Relaxed structures from a DFT study of an ordered alloy with B on 1 of 4 Al sites in AlN (P63mc); wurtzite structure, neutral Al3BN4 cell of symmetry P3m1, B fills whole (0001) planes, in tension along [0001]

They can include metastable forms, forms that only their symmetry keeps from distorting, and reference structures, such as a clean host or a free molecule. Many lattices were held, and may come from another functional.

The crystal with its guest (Al3BN4), relaxed in r2SCAN with the lattice free:
{"group": "P3m1", "cell": {"a": 2.993, "c": 9.635}, "sites": [["Al", "1b", "1/3", "2/3", 0.4978], ["Al", "1c", "2/3", "1/3", 0.2343], ["Al", "1c", "2/3", "1/3", 0.761], ["B", "1b", "1/3", "2/3", 0.0125], ["N", "1b", "1/3", "2/3", 0.1693], ["N", "1b", "1/3", "2/3", 0.6924], ["N", "1c", "2/3", "1/3", 0.429], ["N", "1c", "2/3", "1/3", 0.9577]]}

The crystal with its guest (Al3BN4), relaxed in r2SCAN with its tensile strain held at 1% and its other strains free:
{"group": "P3m1", "cell": {"a": 2.987, "c": 9.731}, "sites": [["Al", "1a", 0, 0, 0.2348], ["Al", "1a", 0, 0, 0.7615], ["Al", "1c", "2/3", "1/3", 0.4983], ["B", "1c", "2/3", "1/3", 0.0126], ["N", "1a", 0, 0, 0.4286], ["N", "1a", 0, 0, 0.9574], ["N", "1c", "2/3", "1/3", 0.1687], ["N", "1c", "2/3", "1/3", 0.692]]}

The crystal with its guest (Al3BN4), relaxed in r2SCAN with its tensile strain held at 2.5% and its other strains free:
{"group": "P3m1", "cell": {"a": 2.98, "c": 9.876}, "sites": [["Al", "1a", 0, 0, 0.2354], ["Al", "1a", 0, 0, 0.7621], ["Al", "1c", "2/3", "1/3", 0.4989], ["B", "1c", "2/3", "1/3", 0.0128], ["N", "1a", 0, 0, 0.428], ["N", "1a", 0, 0, 0.9572], ["N", "1c", "2/3", "1/3", 0.1679], ["N", "1c", "2/3", "1/3", 0.6916]]}

The crystal with its guest (Al3BN4), relaxed in r2SCAN with its tensile strain held at 5% and its other strains free:
{"group": "P3m1", "cell": {"a": 2.97, "c": 10.117}, "sites": [["Al", "1a", 0, 0, 0.2361], ["Al", "1a", 0, 0, 0.7628], ["Al", "1c", "2/3", "1/3", 0.4995], ["B", "1c", "2/3", "1/3", 0.0131], ["N", "1a", 0, 0, 0.4275], ["N", "1a", 0, 0, 0.9571], ["N", "1c", "2/3", "1/3", 0.1669], ["N", "1c", "2/3", "1/3", 0.6909]]}

The crystal with its guest (Al3BN4), relaxed in r2SCAN with its tensile strain held at 7.5% and its other strains free:
{"group": "P3m1", "cell": {"a": 2.962, "c": 10.358}, "sites": [["Al", "1b", "1/3", "2/3", 0.4997], ["Al", "1c", "2/3", "1/3", 0.2363], ["Al", "1c", "2/3", "1/3", 0.7631], ["B", "1b", "1/3", "2/3", 0.0134], ["N", "1b", "1/3", "2/3", 0.1662], ["N", "1b", "1/3", "2/3", 0.6906], ["N", "1c", "2/3", "1/3", 0.4271], ["N", "1c", "2/3", "1/3", 0.9575]]}

The crystal with its guest (Al3BN4), relaxed in r2SCAN with its tensile strain held at 10% and its other strains free:
{"group": "P3m1", "cell": {"a": 2.957, "c": 10.598}, "sites": [["Al", "1b", "1/3", "2/3", 0.4993], ["Al", "1c", "2/3", "1/3", 0.236], ["Al", "1c", "2/3", "1/3", 0.7627], ["B", "1b", "1/3", "2/3", 0.0136], ["N", "1b", "1/3", "2/3", 0.166], ["N", "1b", "1/3", "2/3", 0.6908], ["N", "1c", "2/3", "1/3", 0.4272], ["N", "1c", "2/3", "1/3", 0.9584]]}

The crystal with its guest (Al3BN4), relaxed in r2SCAN with its tensile strain held at 12.5% and its other strains free:
{"group": "P3m1", "cell": {"a": 2.954, "c": 10.839}, "sites": [["Al", "1b", "1/3", "2/3", 0.4981], ["Al", "1c", "2/3", "1/3", 0.2348], ["Al", "1c", "2/3", "1/3", 0.7618], ["B", "1b", "1/3", "2/3", 0.0137], ["N", "1b", "1/3", "2/3", 0.1663], ["N", "1b", "1/3", "2/3", 0.6912], ["N", "1c", "2/3", "1/3", 0.4276], ["N", "1c", "2/3", "1/3", 0.9605]]}

The crystal with its guest (Al3BN4), relaxed in r2SCAN with its tensile strain held at 17.5% and its other strains free:
{"group": "P3m1", "cell": {"a": 2.953, "c": 11.321}, "sites": [["Al", "1b", "1/3", "2/3", 0.4936], ["Al", "1c", "2/3", "1/3", 0.2309], ["Al", "1c", "2/3", "1/3", 0.7576], ["B", "1b", "1/3", "2/3", 0.0137], ["N", "1b", "1/3", "2/3", 0.1685], ["N", "1b", "1/3", "2/3", 0.6932], ["N", "1c", "2/3", "1/3", 0.4295], ["N", "1c", "2/3", "1/3", 0.967]]}

The crystal with its guest (Al3BN4), relaxed in r2SCAN with its tensile strain held at 20% and its other strains free:
{"group": "P3m1", "cell": {"a": 2.956, "c": 11.562}, "sites": [["Al", "1b", "1/3", "2/3", 0.4898], ["Al", "1c", "2/3", "1/3", 0.2278], ["Al", "1c", "2/3", "1/3", 0.7533], ["B", "1b", "1/3", "2/3", 0.0138], ["N", "1b", "1/3", "2/3", 0.1709], ["N", "1b", "1/3", "2/3", 0.6948], ["N", "1c", "2/3", "1/3", 0.4313], ["N", "1c", "2/3", "1/3", 0.9722]]}

The crystal with its guest (Al3BN4), relaxed in r2SCAN with its tensile strain held at 15% and its other strains free:
{"group": "P3m1", "cell": {"a": 2.952, "c": 11.08}, "sites": [["Al", "1b", "1/3", "2/3", 0.4964], ["Al", "1c", "2/3", "1/3", 0.2334], ["Al", "1c", "2/3", "1/3", 0.7599], ["B", "1b", "1/3", "2/3", 0.0139], ["N", "1b", "1/3", "2/3", 0.1671], ["N", "1b", "1/3", "2/3", 0.6918], ["N", "1c", "2/3", "1/3", 0.4283], ["N", "1c", "2/3", "1/3", 0.9632]]}

The crystal with its guest (Al3BN4), relaxed in PBEsol with the lattice free:
{"group": "P3m1", "cell": {"a": 2.994, "c": 9.67}, "sites": [["Al", "1a", 0, 0, 0.4982], ["Al", "1b", "1/3", "2/3", 0.2343], ["Al", "1b", "1/3", "2/3", 0.7616], ["B", "1a", 0, 0, 0.0118], ["N", "1a", 0, 0, 0.1684], ["N", "1a", 0, 0, 0.6925], ["N", "1b", "1/3", "2/3", 0.4287], ["N", "1b", "1/3", "2/3", 0.9585]]}

The crystal with its guest (Al3BN4), relaxed in PBEsol with its tensile strain held at 1% and its other strains free:
{"group": "P3m1", "cell": {"a": 2.988, "c": 9.767}, "sites": [["Al", "1a", 0, 0, 0.4987], ["Al", "1b", "1/3", "2/3", 0.2349], ["Al", "1b", "1/3", "2/3", 0.7622], ["B", "1a", 0, 0, 0.0119], ["N", "1a", 0, 0, 0.1677], ["N", "1a", 0, 0, 0.6921], ["N", "1b", "1/3", "2/3", 0.4283], ["N", "1b", "1/3", "2/3", 0.9582]]}

The crystal with its guest (Al3BN4), relaxed in PBEsol with its tensile strain held at 2.5% and its other strains free:
{"group": "P3m1", "cell": {"a": 2.98, "c": 9.912}, "sites": [["Al", "1a", 0, 0, 0.4992], ["Al", "1b", "1/3", "2/3", 0.2355], ["Al", "1b", "1/3", "2/3", 0.7629], ["B", "1a", 0, 0, 0.0122], ["N", "1a", 0, 0, 0.1669], ["N", "1a", 0, 0, 0.6915], ["N", "1b", "1/3", "2/3", 0.4278], ["N", "1b", "1/3", "2/3", 0.958]]}

The crystal with its guest (Al3BN4), relaxed in PBEsol with its tensile strain held at 5% and its other strains free:
{"group": "P3m1", "cell": {"a": 2.969, "c": 10.154}, "sites": [["Al", "1b", "1/3", "2/3", 0.4999], ["Al", "1c", "2/3", "1/3", 0.2362], ["Al", "1c", "2/3", "1/3", 0.7636], ["B", "1b", "1/3", "2/3", 0.0126], ["N", "1b", "1/3", "2/3", 0.1657], ["N", "1b", "1/3", "2/3", 0.6909], ["N", "1c", "2/3", "1/3", 0.4271], ["N", "1c", "2/3", "1/3", 0.9579]]}

The crystal with its guest (Al3BN4), relaxed in PBEsol with its tensile strain held at 7.5% and its other strains free:
{"group": "P3m1", "cell": {"a": 2.961, "c": 10.396}, "sites": [["Al", "1a", 0, 0, 0.5001], ["Al", "1b", "1/3", "2/3", 0.2364], ["Al", "1b", "1/3", "2/3", 0.7642], ["B", "1a", 0, 0, 0.0131], ["N", "1a", 0, 0, 0.165], ["N", "1a", 0, 0, 0.6903], ["N", "1b", "1/3", "2/3", 0.4265], ["N", "1b", "1/3", "2/3", 0.9584]]}

The crystal with its guest (Al3BN4), relaxed in PBEsol with its tensile strain held at 10% and its other strains free:
{"group": "P3m1", "cell": {"a": 2.955, "c": 10.637}, "sites": [["Al", "1b", "1/3", "2/3", 0.4998], ["Al", "1c", "2/3", "1/3", 0.2358], ["Al", "1c", "2/3", "1/3", 0.7636], ["B", "1b", "1/3", "2/3", 0.0134], ["N", "1b", "1/3", "2/3", 0.1646], ["N", "1b", "1/3", "2/3", 0.6907], ["N", "1c", "2/3", "1/3", 0.4264], ["N", "1c", "2/3", "1/3", 0.9596]]}

The crystal with its guest (Al3BN4), relaxed in PBEsol with its tensile strain held at 12.5% and its other strains free:
{"group": "P3m1", "cell": {"a": 2.951, "c": 10.879}, "sites": [["Al", "1a", 0, 0, 0.4988], ["Al", "1b", "1/3", "2/3", 0.2352], ["Al", "1b", "1/3", "2/3", 0.763], ["B", "1a", 0, 0, 0.0138], ["N", "1a", 0, 0, 0.1646], ["N", "1a", 0, 0, 0.6907], ["N", "1b", "1/3", "2/3", 0.4266], ["N", "1b", "1/3", "2/3", 0.9612]]}

The crystal with its guest (Al3BN4), relaxed in PBEsol with its tensile strain held at 15% and its other strains free:
{"group": "P3m1", "cell": {"a": 2.949, "c": 11.121}, "sites": [["Al", "1a", 0, 0, 0.4971], ["Al", "1b", "1/3", "2/3", 0.2337], ["Al", "1b", "1/3", "2/3", 0.7613], ["B", "1a", 0, 0, 0.0143], ["N", "1a", 0, 0, 0.1651], ["N", "1a", 0, 0, 0.6913], ["N", "1b", "1/3", "2/3", 0.4271], ["N", "1b", "1/3", "2/3", 0.9641]]}

The crystal with its guest (Al3BN4), relaxed in PBEsol with its tensile strain held at 17.5% and its other strains free:
{"group": "P3m1", "cell": {"a": 2.95, "c": 11.363}, "sites": [["Al", "1a", 0, 0, 0.4943], ["Al", "1b", "1/3", "2/3", 0.2314], ["Al", "1b", "1/3", "2/3", 0.7584], ["B", "1a", 0, 0, 0.015], ["N", "1a", 0, 0, 0.1665], ["N", "1a", 0, 0, 0.692], ["N", "1b", "1/3", "2/3", 0.4279], ["N", "1b", "1/3", "2/3", 0.9685]]}

The crystal with its guest (Al3BN4), relaxed in PBEsol with its tensile strain held at 20% and its other strains free:
{"group": "P3m1", "cell": {"a": 2.954, "c": 11.604}, "sites": [["Al", "1a", 0, 0, 0.4903], ["Al", "1b", "1/3", "2/3", 0.2286], ["Al", "1b", "1/3", "2/3", 0.754], ["B", "1a", 0, 0, 0.0161], ["N", "1a", 0, 0, 0.1687], ["N", "1a", 0, 0, 0.6927], ["N", "1b", "1/3", "2/3", 0.4291], ["N", "1b", "1/3", "2/3", 0.9745]]}

The crystal with its guest (Al3BN4), relaxed in PBEsol with its tensile strain held at 16% and its other strains free:
{"group": "P3m1", "cell": {"a": 2.949, "c": 11.218}, "sites": [["Al", "1a", 0, 0, 0.4958], ["Al", "1b", "1/3", "2/3", 0.2331], ["Al", "1b", "1/3", "2/3", 0.7596], ["B", "1a", 0, 0, 0.0149], ["N", "1a", 0, 0, 0.166], ["N", "1a", 0, 0, 0.691], ["N", "1b", "1/3", "2/3", 0.4272], ["N", "1b", "1/3", "2/3", 0.9664]]}

The crystal with its guest (Al3BN4), relaxed in RPBE with the lattice free:
{"group": "P3m1", "cell": {"a": 3.029, "c": 9.761}, "sites": [["Al", "1a", 0, 0, 0.2341], ["Al", "1a", 0, 0, 0.7613], ["Al", "1c", "2/3", "1/3", 0.4979], ["B", "1c", "2/3", "1/3", 0.0125], ["N", "1a", 0, 0, 0.4288], ["N", "1a", 0, 0, 0.9581], ["N", "1c", "2/3", "1/3", 0.1688], ["N", "1c", "2/3", "1/3", 0.6925]]}

The crystal with its guest (Al3BN4), relaxed in RPBE with its tensile strain held at 1% and its other strains free:
{"group": "P3m1", "cell": {"a": 3.024, "c": 9.859}, "sites": [["Al", "1a", 0, 0, 0.2346], ["Al", "1a", 0, 0, 0.7617], ["Al", "1c", "2/3", "1/3", 0.4984], ["B", "1c", "2/3", "1/3", 0.0126], ["N", "1a", 0, 0, 0.4284], ["N", "1a", 0, 0, 0.9578], ["N", "1c", "2/3", "1/3", 0.1682], ["N", "1c", "2/3", "1/3", 0.6921]]}

The crystal with its guest (Al3BN4), relaxed in RPBE with its tensile strain held at 2.5% and its other strains free:
{"group": "P3m1", "cell": {"a": 3.016, "c": 10.005}, "sites": [["Al", "1b", "1/3", "2/3", 0.4989], ["Al", "1c", "2/3", "1/3", 0.2352], ["Al", "1c", "2/3", "1/3", 0.7624], ["B", "1b", "1/3", "2/3", 0.0128], ["N", "1b", "1/3", "2/3", 0.1674], ["N", "1b", "1/3", "2/3", 0.6917], ["N", "1c", "2/3", "1/3", 0.428], ["N", "1c", "2/3", "1/3", 0.9577]]}

The crystal with its guest (Al3BN4), relaxed in RPBE with its tensile strain held at 5% and its other strains free:
{"group": "P3m1", "cell": {"a": 3.006, "c": 10.249}, "sites": [["Al", "1a", 0, 0, 0.4994], ["Al", "1b", "1/3", "2/3", 0.2358], ["Al", "1b", "1/3", "2/3", 0.7631], ["B", "1a", 0, 0, 0.0132], ["N", "1a", 0, 0, 0.1663], ["N", "1a", 0, 0, 0.6911], ["N", "1b", "1/3", "2/3", 0.4274], ["N", "1b", "1/3", "2/3", 0.9577]]}

The crystal with its guest (Al3BN4), relaxed in RPBE with its tensile strain held at 7.5% and its other strains free:
{"group": "P3m1", "cell": {"a": 2.999, "c": 10.493}, "sites": [["Al", "1b", "1/3", "2/3", 0.4996], ["Al", "1c", "2/3", "1/3", 0.2357], ["Al", "1c", "2/3", "1/3", 0.763], ["B", "1b", "1/3", "2/3", 0.0135], ["N", "1b", "1/3", "2/3", 0.1657], ["N", "1b", "1/3", "2/3", 0.6911], ["N", "1c", "2/3", "1/3", 0.427], ["N", "1c", "2/3", "1/3", 0.9583]]}

The crystal with its guest (Al3BN4), relaxed in RPBE with its tensile strain held at 10% and its other strains free:
{"group": "P3m1", "cell": {"a": 2.993, "c": 10.737}, "sites": [["Al", "1b", "1/3", "2/3", 0.499], ["Al", "1c", "2/3", "1/3", 0.2353], ["Al", "1c", "2/3", "1/3", 0.7629], ["B", "1b", "1/3", "2/3", 0.0138], ["N", "1b", "1/3", "2/3", 0.1654], ["N", "1b", "1/3", "2/3", 0.691], ["N", "1c", "2/3", "1/3", 0.427], ["N", "1c", "2/3", "1/3", 0.9595]]}

The crystal with its guest (Al3BN4), relaxed in RPBE with its tensile strain held at 12.5% and its other strains free:
{"group": "P3m1", "cell": {"a": 2.99, "c": 10.981}, "sites": [["Al", "1a", 0, 0, 0.4978], ["Al", "1b", "1/3", "2/3", 0.2342], ["Al", "1b", "1/3", "2/3", 0.7619], ["B", "1a", 0, 0, 0.0141], ["N", "1a", 0, 0, 0.1656], ["N", "1a", 0, 0, 0.6915], ["N", "1b", "1/3", "2/3", 0.4274], ["N", "1b", "1/3", "2/3", 0.9615]]}

The crystal with its guest (Al3BN4), relaxed in RPBE with its tensile strain held at 17.5% and its other strains free:
{"group": "P3m1", "cell": {"a": 2.991, "c": 11.47}, "sites": [["Al", "1b", "1/3", "2/3", 0.4923], ["Al", "1c", "2/3", "1/3", 0.2294], ["Al", "1c", "2/3", "1/3", 0.7566], ["B", "1b", "1/3", "2/3", 0.0149], ["N", "1b", "1/3", "2/3", 0.1681], ["N", "1b", "1/3", "2/3", 0.6937], ["N", "1c", "2/3", "1/3", 0.4294], ["N", "1c", "2/3", "1/3", 0.9695]]}

The crystal with its guest (Al3BN4), relaxed in RPBE with its tensile strain held at 16.25% and its other strains free:
{"group": "P3m1", "cell": {"a": 2.989, "c": 11.348}, "sites": [["Al", "1b", "1/3", "2/3", 0.4942], ["Al", "1c", "2/3", "1/3", 0.2313], ["Al", "1c", "2/3", "1/3", 0.7582], ["B", "1b", "1/3", "2/3", 0.0146], ["N", "1b", "1/3", "2/3", 0.167], ["N", "1b", "1/3", "2/3", 0.693], ["N", "1c", "2/3", "1/3", 0.429], ["N", "1c", "2/3", "1/3", 0.9667]]}

The crystal with its guest (Al3BN4), relaxed in RPBE with its tensile strain held at 15% and its other strains free:
{"group": "P3m1", "cell": {"a": 2.989, "c": 11.226}, "sites": [["Al", "1a", 0, 0, 0.4955], ["Al", "1b", "1/3", "2/3", 0.2324], ["Al", "1b", "1/3", "2/3", 0.7595], ["B", "1a", 0, 0, 0.0146], ["N", "1a", 0, 0, 0.1667], ["N", "1a", 0, 0, 0.692], ["N", "1b", "1/3", "2/3", 0.4281], ["N", "1b", "1/3", "2/3", 0.9651]]}
